Relaxed point defects in TaRh4Zn3 (P4/mmm)

Each is one defect in a periodic cell, named by the atoms that it adds and removes. Nearby atoms may have rearranged, and its site needn't be the most stable one. Unless it was free, the lattice is the bulk crystal's, which may come from another functional.

One interstitial F atom (FRh32Ta8Zn24), relaxed in r2SCAN with the lattice free:
65
Lattice="-8.6089 0.0775 -6.0868 -0.0776 8.6089 6.0867 -0.0742 8.6122 -6.0915" pbc="T T T"
Rh -8.656 6.545 -10.636
Rh -6.491 8.655 -10.613
Rh -6.18 8.338 -7.68
Rh -8.61 6.546 -7.637
F -7.647 9.724 -7.437
Ta -8.577 0.107 -6.068
Zn -6.477 2.207 -6.067
Ta -8.641 4.378 -6.102
Zn -6.476 6.447 -6.053
Zn -2.195 6.489 -6.086
Ta -4.308 8.605 -6.095
Zn -6.465 10.905 -6.005
Rh -8.664 6.571 -4.58
Rh -6.512 8.662 -4.594
Rh -4.396 10.791 -4.58
Rh -6.579 12.974 -4.581
Rh -4.309 2.188 -4.55
Rh -2.195 4.348 -4.526
Rh -6.496 4.375 -4.55
Rh -4.336 6.489 -4.526
Rh -2.216 8.636 -4.55
Rh -0.106 10.802 -4.526
Zn -6.43 2.254 -3.119
Zn -6.516 6.535 -3.054
Zn -0.107 8.577 -3.132
Zn -8.648 8.722 -3.062
Zn -4.382 8.658 -3.052
Zn -6.561 10.809 -3.072
Zn -2.349 10.82 -3.116
Zn -4.432 12.939 -3.086
Zn -8.713 12.988 -3.052
Zn -6.55 15.022 -3.116
Zn -4.352 4.332 -3.034
Zn -2.187 6.497 -3.021
Rh -4.314 2.155 -1.558
Rh -2.181 4.319 -1.559
Rh -6.529 4.37 -1.558
Rh -4.365 6.503 -1.559
Rh -2.216 8.683 -1.55
Rh -0.424 11.113 -1.593
Rh -2.335 13 -1.562
Rh -4.37 15.036 -1.562
Rh -8.66 6.588 -1.54
Rh -6.522 8.678 -1.536
Rh -8.692 10.849 -1.536
Rh -4.427 10.804 -1.544
Rh -6.566 12.943 -1.544
Zn -2.2 6.484 -0.059
Zn -2.164 2.178 -0.011
Ta -4.342 4.342 -0.046
Zn -6.506 6.52 -0.011
Ta -0.117 8.567 0.04
Ta -4.383 8.652 -0.016
Zn -2.314 10.817 0.034
Ta -4.405 12.965 -0.011
Ta -0.157 12.985 -0.008
Rh -2.203 4.354 1.494
Rh -4.33 6.481 1.494
Rh -2.191 8.629 1.507
Rh -0.099 10.781 1.493
Zn -0.06 4.421 2.985
Zn -2.191 6.493 3.02
Zn -4.263 8.624 2.985
Zn -2.227 10.777 3.032
Rh -2.174 8.633 4.547
